Relaxed structures from a DFT study of an adatom of Ru on free-standing monolayer 2H-WSe2

They can include metastable forms and reference structures, such as a clean host or a free molecule. Learned potentials proposed many of the starting structures, and made any amorphous part.

A slab (RuSe72W36, charge +2, net moment 2 μB), relaxed in r2SCAN+rVV10:
109
Lattice="19.7951 0 0 -9.8975 17.143 0 0 0 19" pbc="T T F"
Se 3.299 1.906 7.114
Se 6.598 1.908 7.105
Se 9.898 1.903 7.096
Se 13.197 1.908 7.105
Se 16.496 1.907 7.114
Se -1.653 4.759 7.114
Se 1.654 4.76 7.114
Se 4.95 4.757 7.103
Se 8.246 4.763 7.094
Se 11.549 4.763 7.094
Se 14.846 4.757 7.103
Se -3.298 7.619 7.097
Se 0.001 7.612 7.101
Se 3.298 7.619 7.097
Se 6.602 7.619 7.096
Se 9.898 7.616 7.095
Se 13.194 7.619 7.096
Se -4.95 10.474 7.097
Se -1.652 10.477 7.095
Se 1.653 10.477 7.095
Se 4.951 10.474 7.097
Se 8.249 10.477 7.104
Se 11.546 10.477 7.104
Se -6.604 13.334 7.113
Se -3.301 13.337 7.102
Se 0 13.332 7.096
Se 3.302 13.337 7.103
Se 6.604 13.335 7.113
Se 9.898 13.329 7.114
Se -4.951 16.192 7.115
Se -1.651 16.193 7.097
Se 1.652 16.193 7.097
Se 4.951 16.192 7.114
Se 0 1.897 7.156
Se -8.251 16.195 7.158
Se 8.251 16.195 7.158
W 3.322 0.02 8.797
W 6.605 0.002 8.772
W 13.191 0.002 8.772
W 16.473 0.021 8.797
W 1.673 2.866 8.796
W 4.951 2.857 8.78
W 8.254 2.862 8.765
W 11.541 2.862 8.765
W 14.844 2.857 8.78
W 18.123 2.866 8.796
W 0 5.714 8.778
W 3.309 5.722 8.771
W 6.6 5.716 8.765
W 9.897 5.71 8.762
W 13.196 5.716 8.765
W 16.487 5.722 8.771
W -1.647 8.573 8.765
W 1.648 8.573 8.765
W 4.95 8.567 8.763
W 8.252 8.569 8.765
W 11.544 8.569 8.765
W 14.845 8.567 8.763
W -6.594 11.423 8.771
W -3.301 11.428 8.765
W 0 11.425 8.762
W 3.302 11.428 8.765
W 6.595 11.423 8.771
W 9.898 11.421 8.78
W -4.949 14.282 8.778
W -1.646 14.289 8.765
W 1.646 14.29 8.765
W 4.949 14.282 8.778
W 8.256 14.26 8.796
W 11.54 14.26 8.796
W -9.897 17.141 8.822
W 0 17.141 8.764
Se 6.613 1.909 10.438
Se 9.898 1.903 10.432
Se 13.182 1.909 10.438
Se -1.664 4.789 10.447
Se 1.664 4.789 10.447
Se 4.958 4.769 10.439
Se 8.249 4.765 10.432
Se 11.546 4.765 10.432
Se 14.838 4.769 10.439
Se -3.3 7.628 10.434
Se 0 7.626 10.436
Se 3.3 7.628 10.434
Se 6.601 7.619 10.432
Se 9.898 7.612 10.432
Se 13.194 7.619 10.432
Se -4.944 10.467 10.434
Se -1.65 10.478 10.431
Se 1.65 10.478 10.431
Se 4.945 10.468 10.434
Se 8.243 10.464 10.438
Se 11.553 10.464 10.438
Se -6.584 13.31 10.449
Se -3.289 13.33 10.435
Se 0 13.329 10.43
Se 3.29 13.33 10.435
Se 6.584 13.311 10.449
Se -4.92 16.186 10.448
Se -1.643 16.19 10.435
Se 1.643 16.19 10.435
Se 4.92 16.186 10.448
Se 3.317 1.918 10.466
Se 16.478 1.918 10.466
Se 0 1.982 10.467
Se 9.898 13.308 10.465
Se -8.177 16.152 10.466
Se 8.177 16.151 10.466
Ru 9.897 17.138 11.906

A slab (RuSe72W36, charge +2, net moment 4 μB), relaxed in r2SCAN+rVV10:
109
Lattice="19.7951 0 0 -9.8975 17.143 0 0 0 19" pbc="T T F"
Se 3.3 1.906 7.114
Se 6.6 1.909 7.102
Se 9.9 1.904 7.092
Se 13.199 1.908 7.102
Se 16.499 1.907 7.113
Se -1.654 4.758 7.111
Se 1.655 4.757 7.111
Se 4.951 4.757 7.101
Se 8.247 4.763 7.091
Se 11.55 4.763 7.091
Se 14.846 4.758 7.1
Se -3.299 7.62 7.094
Se 0 7.611 7.098
Se 3.298 7.618 7.094
Se 6.601 7.619 7.093
Se 9.897 7.616 7.092
Se 13.193 7.62 7.093
Se -4.952 10.475 7.094
Se -1.653 10.477 7.091
Se 1.652 10.477 7.091
Se 4.95 10.474 7.094
Se 8.248 10.477 7.102
Se 11.545 10.478 7.101
Se -6.605 13.335 7.112
Se -3.303 13.338 7.099
Se 0.001 13.332 7.091
Se 3.303 13.338 7.099
Se 6.605 13.335 7.111
Se 9.897 13.328 7.114
Se -4.95 16.194 7.112
Se -1.65 16.193 7.093
Se 1.653 16.193 7.093
Se 4.954 16.194 7.112
Se 0.002 1.895 7.155
Se -8.25 16.195 7.157
Se 8.253 16.195 7.157
W 0.002 -0.001 8.825
W 3.324 0.018 8.797
W 6.607 0.004 8.768
W 9.899 -0.002 8.76
W 13.193 0.003 8.768
W 16.475 0.019 8.796
W 1.672 2.865 8.795
W 4.953 2.857 8.778
W 8.256 2.862 8.762
W 11.543 2.862 8.762
W 14.846 2.858 8.778
W 18.127 2.866 8.795
W 0 5.711 8.774
W 3.309 5.72 8.768
W 6.6 5.716 8.762
W 9.898 5.711 8.759
W 13.196 5.717 8.762
W 16.487 5.721 8.768
W -1.648 8.574 8.76
W 1.648 8.574 8.76
W 4.949 8.568 8.76
W 8.25 8.569 8.762
W 11.543 8.57 8.762
W 14.844 8.569 8.76
W -6.596 11.423 8.769
W -3.302 11.429 8.761
W 0 11.425 8.757
W 3.301 11.428 8.761
W 6.593 11.423 8.769
W 9.896 11.42 8.779
W -4.949 14.284 8.775
W -1.645 14.288 8.761
W 1.646 14.288 8.761
W 4.95 14.284 8.775
W 8.255 14.262 8.795
W 11.54 14.262 8.795
Se 6.615 1.909 10.436
Se 9.9 1.903 10.428
Se 13.184 1.909 10.435
Se -1.663 4.79 10.445
Se 1.664 4.789 10.445
Se 4.959 4.77 10.436
Se 8.25 4.765 10.429
Se 11.547 4.765 10.429
Se 14.838 4.771 10.436
Se -3.3 7.629 10.43
Se 0 7.625 10.431
Se 3.299 7.628 10.43
Se 6.6 7.619 10.429
Se 9.897 7.612 10.429
Se 13.194 7.62 10.428
Se -4.944 10.469 10.431
Se -1.65 10.478 10.427
Se 1.649 10.478 10.427
Se 4.942 10.468 10.431
Se 8.24 10.464 10.437
Se 11.552 10.464 10.437
Se -6.583 13.311 10.446
Se -3.29 13.331 10.431
Se 0.001 13.329 10.427
Se 3.29 13.331 10.431
Se 6.583 13.311 10.446
Se -4.917 16.187 10.447
Se -1.641 16.19 10.431
Se 1.645 16.19 10.431
Se 4.921 16.187 10.446
Se 3.319 1.918 10.464
Se 16.48 1.919 10.463
Se 0.002 1.982 10.472
Se 9.897 13.307 10.463
Se -8.176 16.152 10.466
Se 8.178 16.152 10.465
Ru 9.898 17.136 11.909

A slab (RuSe72W36, charge +1, net moment 3 μB), relaxed in r2SCAN+rVV10:
109
Lattice="19.7951 0 0 -9.8975 17.143 0 0 0 19" pbc="T T F"
Se 3.302 1.906 7.123
Se 6.598 1.907 7.114
Se 9.898 1.906 7.106
Se 13.198 1.907 7.113
Se 16.494 1.906 7.122
Se -1.651 4.76 7.123
Se 1.653 4.76 7.123
Se 4.951 4.759 7.115
Se 8.249 4.762 7.106
Se 11.547 4.762 7.105
Se 14.845 4.76 7.114
Se -3.3 7.619 7.108
Se 0.001 7.614 7.113
Se 3.301 7.618 7.108
Se 6.601 7.618 7.106
Se 9.898 7.618 7.106
Se 13.196 7.618 7.106
Se -4.949 10.475 7.107
Se -1.65 10.476 7.106
Se 1.651 10.475 7.106
Se 4.95 10.475 7.107
Se 8.251 10.476 7.114
Se 11.545 10.476 7.114
Se -6.6 13.332 7.123
Se -3.303 13.335 7.112
Se 0 13.334 7.106
Se 3.303 13.335 7.112
Se 6.602 13.332 7.122
Se 9.898 13.33 7.123
Se -4.948 16.193 7.123
Se -1.649 16.192 7.107
Se 1.649 16.192 7.107
Se 4.949 16.193 7.122
Se 0.001 1.9 7.165
Se -8.251 16.193 7.165
Se 8.252 16.192 7.165
W 0 -0.001 8.829
W 3.321 0.017 8.803
W 6.607 0.002 8.78
W 9.898 0.002 8.772
W 13.188 0.002 8.779
W 16.474 0.017 8.802
W 1.676 2.867 8.803
W 4.953 2.859 8.789
W 8.251 2.86 8.774
W 11.545 2.86 8.774
W 14.843 2.859 8.788
W 18.12 2.867 8.803
W 0.001 5.715 8.787
W 3.306 5.72 8.78
W 6.603 5.715 8.775
W 9.898 5.714 8.772
W 13.193 5.715 8.774
W 16.49 5.72 8.78
W -4.95 8.57 8.773
W -1.65 8.572 8.774
W 1.652 8.572 8.774
W 4.951 8.57 8.773
W 8.25 8.568 8.774
W 11.547 8.568 8.774
W -3.299 11.427 8.774
W 0.001 11.428 8.771
W 3.3 11.427 8.773
W 6.597 11.42 8.779
W 9.898 11.424 8.788
W 13.2 11.42 8.78
W -4.947 14.285 8.786
W -1.648 14.287 8.774
W 1.649 14.287 8.773
W 4.948 14.285 8.786
W 8.253 14.258 8.802
W 11.544 14.258 8.803
Se 6.612 1.907 10.446
Se 9.898 1.906 10.439
Se 13.185 1.907 10.445
Se 4.958 4.771 10.446
Se 8.252 4.764 10.44
Se 11.544 4.763 10.44
Se 14.838 4.771 10.446
Se -3.302 7.626 10.442
Se 0.001 7.627 10.443
Se 3.303 7.627 10.442
Se 6.6 7.618 10.44
Se 9.898 7.615 10.44
Se 13.196 7.618 10.44
Se -4.943 10.469 10.442
Se -1.648 10.477 10.438
Se 1.649 10.477 10.438
Se 4.944 10.47 10.442
Se 8.245 10.464 10.446
Se 11.551 10.464 10.446
Se -3.291 13.329 10.443
Se 0.001 13.332 10.438
Se 3.292 13.329 10.442
Se -1.641 16.189 10.442
Se 1.642 16.189 10.441
Se 3.319 1.916 10.471
Se 16.476 1.915 10.47
Se 0 1.986 10.47
Se -1.662 4.788 10.455
Se 1.663 4.788 10.455
Se -6.581 13.309 10.455
Se 6.582 13.309 10.454
Se 9.898 13.311 10.471
Se -8.177 16.149 10.469
Se 8.176 16.149 10.468
Se -4.919 16.188 10.455
Se 4.92 16.188 10.454
Ru 9.896 17.14 11.895

A slab (RuSe72W36, charge +1, net moment 1 μB), relaxed in r2SCAN+rVV10:
109
Lattice="19.7951 0 0 -9.8975 17.143 0 0 0 19" pbc="T T F"
Se 0.001 1.888 7.235
Se 3.302 1.906 7.176
Se 6.597 1.907 7.163
Se 9.898 1.906 7.153
Se 13.199 1.907 7.162
Se 16.495 1.906 7.175
Se -1.65 4.757 7.175
Se 1.652 4.757 7.175
Se 4.951 4.758 7.163
Se 8.249 4.762 7.152
Se 11.547 4.762 7.152
Se 14.846 4.758 7.163
Se -3.299 7.618 7.154
Se 0.001 7.613 7.161
Se 3.301 7.618 7.154
Se 6.601 7.618 7.153
Se 9.899 7.618 7.152
Se 13.196 7.618 7.153
Se -4.949 10.475 7.154
Se -1.649 10.475 7.153
Se 1.651 10.475 7.153
Se 4.951 10.475 7.154
Se 8.252 10.476 7.162
Se 11.545 10.476 7.162
Se -6.602 13.334 7.175
Se -3.303 13.336 7.16
Se 0.001 13.334 7.153
Se 3.305 13.336 7.16
Se 6.603 13.334 7.174
Se 9.899 13.331 7.175
Se -8.261 16.198 7.235
Se -4.951 16.194 7.175
Se -1.649 16.191 7.154
Se 1.65 16.191 7.154
Se 4.952 16.193 7.174
Se 8.262 16.198 7.234
W 6.609 0.002 8.828
W 9.898 0.001 8.819
W 13.187 0.002 8.827
W 4.953 2.859 8.839
W 8.252 2.86 8.821
W 11.545 2.86 8.821
W 14.843 2.859 8.839
W 0.001 5.716 8.837
W 3.307 5.722 8.828
W 6.603 5.715 8.821
W 9.898 5.714 8.818
W 13.193 5.715 8.821
W 16.489 5.721 8.828
W -4.949 8.57 8.819
W -1.65 8.572 8.821
W 1.652 8.572 8.821
W 4.951 8.57 8.819
W 8.25 8.567 8.821
W 11.547 8.567 8.821
W -3.298 11.426 8.821
W 0.001 11.428 8.818
W 3.3 11.426 8.821
W 6.596 11.418 8.827
W 9.899 11.424 8.839
W 13.2 11.418 8.828
W -4.946 14.284 8.837
W -1.647 14.286 8.821
W 1.649 14.286 8.821
W 4.948 14.284 8.836
W 0 0 8.916
W 3.323 0.022 8.858
W 16.473 0.022 8.857
W 1.681 2.866 8.858
W 18.115 2.865 8.858
W 8.256 14.254 8.857
W 11.541 14.255 8.858
Se 3.323 1.918 10.528
Se 6.614 1.908 10.494
Se 9.898 1.906 10.486
Se 13.182 1.908 10.494
Se 16.474 1.917 10.527
Se 0.001 2.014 10.543
Se -1.664 4.793 10.505
Se 1.666 4.793 10.505
Se 4.96 4.773 10.494
Se 8.253 4.764 10.487
Se 11.544 4.764 10.487
Se 14.837 4.773 10.494
Se -3.302 7.628 10.489
Se 0.001 7.63 10.491
Se 3.304 7.628 10.489
Se 6.6 7.618 10.486
Se 9.898 7.614 10.487
Se 13.197 7.618 10.486
Se -4.942 10.468 10.489
Se -1.647 10.477 10.486
Se 1.649 10.477 10.485
Se 4.944 10.468 10.489
Se 8.244 10.462 10.494
Se 11.553 10.461 10.494
Se -6.578 13.304 10.505
Se -3.289 13.328 10.491
Se 0.001 13.331 10.485
Se 3.291 13.328 10.49
Se 6.58 13.304 10.505
Se 9.898 13.307 10.527
Se -8.152 16.135 10.543
Se 8.153 16.135 10.541
Se -4.913 16.188 10.505
Se -1.639 16.189 10.489
Se 1.641 16.189 10.489
Se 4.914 16.188 10.505
Ru 9.896 17.141 11.848

A slab (RuSe72W36, net moment 2 μB), relaxed in r2SCAN+rVV10:
109
Lattice="19.7951 0 0 -9.8975 17.143 0 0 0 19" pbc="T T F"
Se 3.295 1.902 7.237
Se 6.592 1.906 7.212
Se 9.898 1.905 7.2
Se 13.204 1.906 7.212
Se 16.501 1.902 7.237
Se -1.646 4.746 7.23
Se 1.647 4.746 7.23
Se 4.948 4.754 7.213
Se 8.248 4.761 7.199
Se 11.548 4.761 7.199
Se 14.849 4.754 7.212
Se -3.298 7.616 7.2
Se 0.001 7.608 7.209
Se 3.299 7.616 7.2
Se 6.6 7.618 7.2
Se 9.898 7.619 7.199
Se 13.196 7.618 7.2
Se -4.95 10.478 7.2
Se -1.65 10.475 7.199
Se 1.651 10.475 7.199
Se 4.951 10.478 7.2
Se 8.254 10.481 7.212
Se 11.542 10.481 7.212
Se -6.61 13.344 7.23
Se -3.308 13.338 7.209
Se 0 13.334 7.199
Se 3.308 13.338 7.208
Se 6.611 13.344 7.23
Se 9.898 13.339 7.237
Se -4.964 16.195 7.231
Se -1.652 16.19 7.2
Se 1.652 16.19 7.2
Se 4.964 16.195 7.229
Se 0.001 1.857 7.326
Se -8.288 16.214 7.327
Se 8.289 16.214 7.326
W 3.32 0.027 8.922
W 6.609 0.001 8.875
W 9.898 -0.001 8.863
W 13.187 0 8.874
W 16.475 0.027 8.921
W 1.684 2.861 8.922
W 4.951 2.858 8.892
W 8.251 2.859 8.867
W 11.545 2.859 8.867
W 14.845 2.858 8.891
W 18.112 2.861 8.921
W -3.305 5.722 8.875
W 0.001 5.715 8.889
W 3.306 5.722 8.875
W 6.602 5.715 8.868
W 9.898 5.714 8.864
W 13.194 5.715 8.867
W -4.948 8.571 8.864
W -1.65 8.572 8.866
W 1.651 8.572 8.866
W 4.949 8.571 8.864
W 8.249 8.568 8.867
W 11.547 8.568 8.867
W -6.594 11.419 8.875
W -3.298 11.427 8.866
W 0.001 11.428 8.863
W 3.299 11.427 8.866
W 6.595 11.419 8.875
W 9.898 11.426 8.892
W -4.948 14.285 8.89
W -1.648 14.285 8.866
W 1.648 14.285 8.866
W 4.948 14.285 8.889
W 8.262 14.254 8.922
W 11.534 14.254 8.922
W 0 0 9.041
Se 6.614 1.906 10.542
Se 9.898 1.904 10.53
Se 13.182 1.906 10.541
Se 4.959 4.774 10.542
Se 8.252 4.763 10.531
Se 11.544 4.763 10.531
Se 14.837 4.773 10.541
Se -3.302 7.628 10.534
Se 0.001 7.631 10.537
Se 3.303 7.629 10.534
Se 6.599 7.619 10.53
Se 9.898 7.615 10.531
Se 13.198 7.619 10.53
Se -4.941 10.468 10.534
Se -1.647 10.477 10.53
Se 1.648 10.477 10.53
Se 4.942 10.468 10.534
Se 8.243 10.462 10.542
Se 11.553 10.461 10.542
Se -3.288 13.327 10.538
Se 0.001 13.33 10.53
Se 3.289 13.327 10.537
Se -1.639 16.187 10.534
Se 1.64 16.187 10.533
Se 3.323 1.918 10.592
Se 16.473 1.918 10.591
Se -1.668 4.795 10.557
Se 1.669 4.795 10.557
Se -6.578 13.3 10.557
Se 6.579 13.3 10.557
Se 9.898 13.306 10.592
Se -4.91 16.19 10.557
Se 4.911 16.19 10.556
Se 0.001 2.083 10.679
Se -8.094 16.102 10.679
Se 8.093 16.101 10.679
Ru -0.001 0 11.801

A slab (RuSe72W36, charge +1, net moment 3 μB), relaxed in HSE06:
109
Lattice="19.7233 0 0 -9.8616 17.0809 0 0 0 19" pbc="T T F"
Se 0 1.894 7.123
Se 3.29 1.899 7.085
Se 6.574 1.9 7.077
Se 9.862 1.899 7.07
Se 13.15 1.9 7.077
Se 16.434 1.899 7.085
Se -1.647 4.744 7.084
Se 1.646 4.743 7.084
Se 4.932 4.742 7.076
Se 8.218 4.744 7.069
Se 11.505 4.745 7.069
Se 14.791 4.743 7.076
Se -3.289 7.592 7.071
Se -0.001 7.588 7.075
Se 3.287 7.591 7.071
Se 6.575 7.59 7.07
Se 9.861 7.59 7.069
Se 13.147 7.591 7.069
Se -4.932 10.438 7.071
Se -1.645 10.439 7.07
Se 1.643 10.438 7.07
Se 4.93 10.437 7.071
Se 8.219 10.436 7.076
Se 11.502 10.437 7.076
Se -6.577 13.283 7.084
Se -3.291 13.288 7.076
Se 0 13.286 7.07
Se 3.29 13.287 7.076
Se 6.576 13.282 7.084
Se 9.861 13.28 7.085
Se -8.221 16.132 7.123
Se -4.93 16.135 7.085
Se -1.642 16.133 7.071
Se 1.644 16.133 7.071
Se 4.932 16.134 7.085
Se 8.221 16.132 7.123
W 6.583 0.002 8.739
W 9.862 0.002 8.733
W 13.142 0.002 8.739
W 4.935 2.848 8.746
W 8.221 2.849 8.734
W 11.504 2.849 8.734
W 14.789 2.849 8.746
W -0.001 5.694 8.744
W 3.292 5.698 8.739
W 6.577 5.693 8.734
W 9.862 5.693 8.732
W 13.145 5.695 8.734
W 16.43 5.7 8.739
W -1.646 8.541 8.734
W 1.644 8.541 8.734
W 4.931 8.539 8.733
W 8.218 8.536 8.734
W 11.503 8.536 8.734
W 14.79 8.54 8.733
W -3.288 11.386 8.734
W -0.001 11.387 8.732
W 3.286 11.386 8.734
W 6.571 11.378 8.739
W 9.86 11.381 8.746
W 13.15 11.379 8.739
W -4.931 14.233 8.745
W -1.642 14.235 8.734
W 1.642 14.235 8.734
W 4.93 14.233 8.745
W 0 -0.001 8.782
W 3.307 0.015 8.76
W 16.417 0.015 8.76
W 1.668 2.856 8.76
W 18.056 2.857 8.759
W 8.221 14.208 8.759
W 11.501 14.207 8.759
Se 3.307 1.909 10.424
Se 6.587 1.9 10.402
Se 9.862 1.899 10.396
Se 13.138 1.901 10.402
Se 16.417 1.909 10.423
Se 0 1.971 10.416
Se 8.221 4.746 10.396
Se 11.502 4.746 10.396
Se -1.656 4.769 10.409
Se 1.655 4.769 10.409
Se 4.939 4.753 10.402
Se 14.784 4.754 10.401
Se -3.291 7.599 10.398
Se -0.001 7.599 10.398
Se 3.289 7.598 10.398
Se 6.575 7.59 10.396
Se 9.861 7.587 10.396
Se 13.147 7.591 10.396
Se -4.927 10.433 10.398
Se -1.643 10.439 10.395
Se 1.641 10.439 10.395
Se 4.925 10.431 10.398
Se 8.213 10.425 10.402
Se 11.508 10.426 10.401
Se -6.56 13.262 10.41
Se -3.281 13.282 10.399
Se 0 13.284 10.396
Se 3.28 13.281 10.399
Se 6.559 13.262 10.409
Se 9.861 13.261 10.423
Se -8.155 16.094 10.416
Se -4.903 16.13 10.409
Se -1.635 16.131 10.398
Se 1.637 16.131 10.398
Se 4.905 16.13 10.41
Se 8.155 16.094 10.417
Ru 0.001 0.001 11.931

A slab (RuSe72W36, net moment 2 μB), relaxed in HSE06:
109
Lattice="19.7233 0 0 -9.8616 17.0809 0 0 0 19" pbc="T T F"
Se 3.283 1.896 7.218
Se 6.568 1.9 7.193
Se 9.862 1.899 7.181
Se 13.156 1.9 7.194
Se 16.44 1.895 7.219
Se -1.641 4.729 7.211
Se 1.64 4.729 7.211
Se 4.929 4.738 7.194
Se 8.217 4.744 7.181
Se 11.506 4.744 7.181
Se 14.794 4.738 7.194
Se -3.287 7.589 7.182
Se 0 7.581 7.19
Se 3.286 7.589 7.182
Se 6.575 7.591 7.181
Se 9.861 7.592 7.181
Se 13.148 7.591 7.181
Se -4.933 10.441 7.182
Se -1.645 10.438 7.18
Se 1.644 10.438 7.18
Se 4.932 10.44 7.182
Se 8.223 10.443 7.193
Se 11.5 10.443 7.193
Se -6.587 13.296 7.21
Se -3.297 13.291 7.189
Se 0 13.286 7.18
Se 3.296 13.291 7.19
Se 6.586 13.296 7.211
Se 9.861 13.29 7.219
Se -4.946 16.138 7.21
Se -1.646 16.133 7.182
Se 1.646 16.133 7.182
Se 4.946 16.138 7.211
Se 0 1.847 7.31
Se -8.263 16.158 7.31
Se 8.262 16.158 7.31
W 9.862 0 8.842
W 8.22 2.849 8.845
W 11.503 2.849 8.846
W 6.577 5.695 8.845
W 9.862 5.694 8.842
W 13.146 5.695 8.846
W -4.931 8.541 8.842
W -1.645 8.542 8.844
W 1.644 8.542 8.844
W 4.93 8.541 8.842
W 8.218 8.537 8.845
W 11.504 8.538 8.845
W -3.287 11.386 8.844
W 0 11.387 8.84
W 3.286 11.386 8.844
W -1.643 14.234 8.844
W 1.642 14.234 8.844
W 3.308 0.026 8.899
W 6.583 0.001 8.852
W 13.14 0.001 8.853
W 16.416 0.026 8.9
W 4.933 2.848 8.869
W 14.79 2.849 8.87
W 1.676 2.852 8.899
W 18.047 2.852 8.899
W -3.293 5.702 8.853
W 0 5.694 8.867
W 3.292 5.701 8.853
W -6.571 11.379 8.852
W 6.57 11.379 8.853
W 9.861 11.384 8.869
W -4.931 14.234 8.866
W 4.93 14.234 8.867
W 8.229 14.203 8.899
W 11.493 14.203 8.899
W 0 0 9.03
Se 6.59 1.9 10.516
Se 9.861 1.897 10.505
Se 13.134 1.9 10.516
Se 8.221 4.747 10.506
Se 11.502 4.747 10.506
Se -1.662 4.778 10.531
Se 1.661 4.777 10.531
Se 4.94 4.757 10.516
Se 14.783 4.757 10.516
Se -3.29 7.602 10.508
Se 0 7.603 10.511
Se 3.289 7.601 10.508
Se 6.574 7.592 10.505
Se 9.861 7.588 10.506
Se 13.149 7.592 10.505
Se -4.924 10.432 10.508
Se -1.642 10.44 10.504
Se 1.641 10.44 10.504
Se 4.923 10.431 10.508
Se 8.211 10.424 10.516
Se 11.511 10.424 10.516
Se -6.555 13.254 10.531
Se -3.278 13.28 10.511
Se 0 13.283 10.504
Se 3.277 13.279 10.511
Se 6.555 13.253 10.531
Se -4.894 16.131 10.531
Se -1.634 16.129 10.508
Se 1.634 16.129 10.508
Se 4.894 16.131 10.531
Se 3.311 1.912 10.564
Se 16.412 1.912 10.565
Se 0 2.069 10.641
Se 9.861 13.257 10.564
Se -8.07 16.047 10.64
Se 8.07 16.046 10.641
Ru 0.001 0 11.82

A slab (RuSe72W36, charge +2, net moment 2 μB), relaxed in HSE06:
109
Lattice="19.7233 0 0 -9.8616 17.0809 0 0 0 19" pbc="T T F"
Se 0.001 1.895 7.113
Se 3.292 1.898 7.074
Se 6.572 1.898 7.06
Se 9.863 1.901 7.053
Se 13.155 1.899 7.06
Se 16.435 1.897 7.074
Se -1.643 4.741 7.07
Se 1.644 4.739 7.07
Se 4.931 4.744 7.062
Se 8.221 4.743 7.052
Se 11.504 4.743 7.052
Se 14.792 4.744 7.062
Se -3.29 7.59 7.054
Se -0.001 7.588 7.06
Se 3.29 7.589 7.055
Se 6.573 7.589 7.053
Se 9.861 7.593 7.051
Se 13.15 7.591 7.053
Se -4.933 10.441 7.054
Se -1.642 10.438 7.053
Se 1.642 10.437 7.053
Se 4.931 10.44 7.054
Se 8.222 10.437 7.061
Se 11.5 10.437 7.061
Se -6.576 13.285 7.071
Se -3.292 13.287 7.058
Se 0.001 13.289 7.053
Se 3.294 13.287 7.059
Se 6.577 13.283 7.072
Se 9.861 13.284 7.071
Se -8.223 16.132 7.111
Se -4.933 16.138 7.07
Se -1.641 16.133 7.055
Se 1.645 16.132 7.056
Se 4.935 16.138 7.072
Se 8.226 16.133 7.111
W 3.304 0.013 8.75
W 6.584 0.001 8.725
W 9.864 0.004 8.718
W 13.142 0.002 8.726
W 8.218 2.847 8.719
W 11.508 2.846 8.719
W 4.938 2.85 8.733
W 14.791 2.851 8.734
W -3.288 5.698 8.725
W 0.001 5.695 8.732
W 3.288 5.697 8.726
W 6.581 5.692 8.719
W 9.863 5.697 8.716
W 13.143 5.695 8.719
W -4.932 8.544 8.717
W -1.65 8.541 8.718
W 1.648 8.539 8.719
W 4.932 8.543 8.718
W 8.216 8.535 8.719
W 11.506 8.534 8.719
W -3.286 11.385 8.718
W 0.001 11.392 8.716
W 3.285 11.386 8.719
W 6.574 11.376 8.725
W 9.861 11.387 8.733
W 13.148 11.378 8.725
W -4.928 14.237 8.731
W -1.645 14.233 8.718
W 1.646 14.232 8.719
W 4.93 14.237 8.732
W 8.222 14.209 8.75
W 11.502 14.207 8.749
W 0.002 0.001 8.774
W 16.423 0.013 8.751
W 1.67 2.855 8.75
W 18.055 2.856 8.75
Se 3.311 1.908 10.413
Se 6.587 1.899 10.39
Se 9.863 1.901 10.382
Se 13.141 1.9 10.39
Se 16.416 1.908 10.414
Se 0 1.97 10.41
Se 8.224 4.745 10.382
Se 11.501 4.745 10.382
Se -1.653 4.77 10.399
Se 1.653 4.768 10.4
Se 4.939 4.755 10.388
Se 14.784 4.757 10.388
Se -3.292 7.598 10.385
Se -0.001 7.602 10.384
Se 3.291 7.598 10.385
Se 6.573 7.589 10.382
Se 9.861 7.589 10.383
Se 13.15 7.591 10.382
Se -4.926 10.435 10.385
Se -1.64 10.44 10.38
Se 1.64 10.438 10.381
Se 4.924 10.434 10.385
Se 8.216 10.424 10.389
Se 11.506 10.424 10.388
Se -6.556 13.262 10.396
Se -3.281 13.28 10.386
Se 0 13.286 10.382
Se 3.282 13.28 10.387
Se 6.558 13.261 10.397
Se 9.862 13.263 10.415
Se -8.158 16.094 10.411
Se -4.903 16.131 10.398
Se -1.633 16.13 10.384
Se 1.637 16.129 10.384
Se 4.906 16.131 10.399
Se 8.162 16.094 10.412
Ru 0.004 0.002 11.949
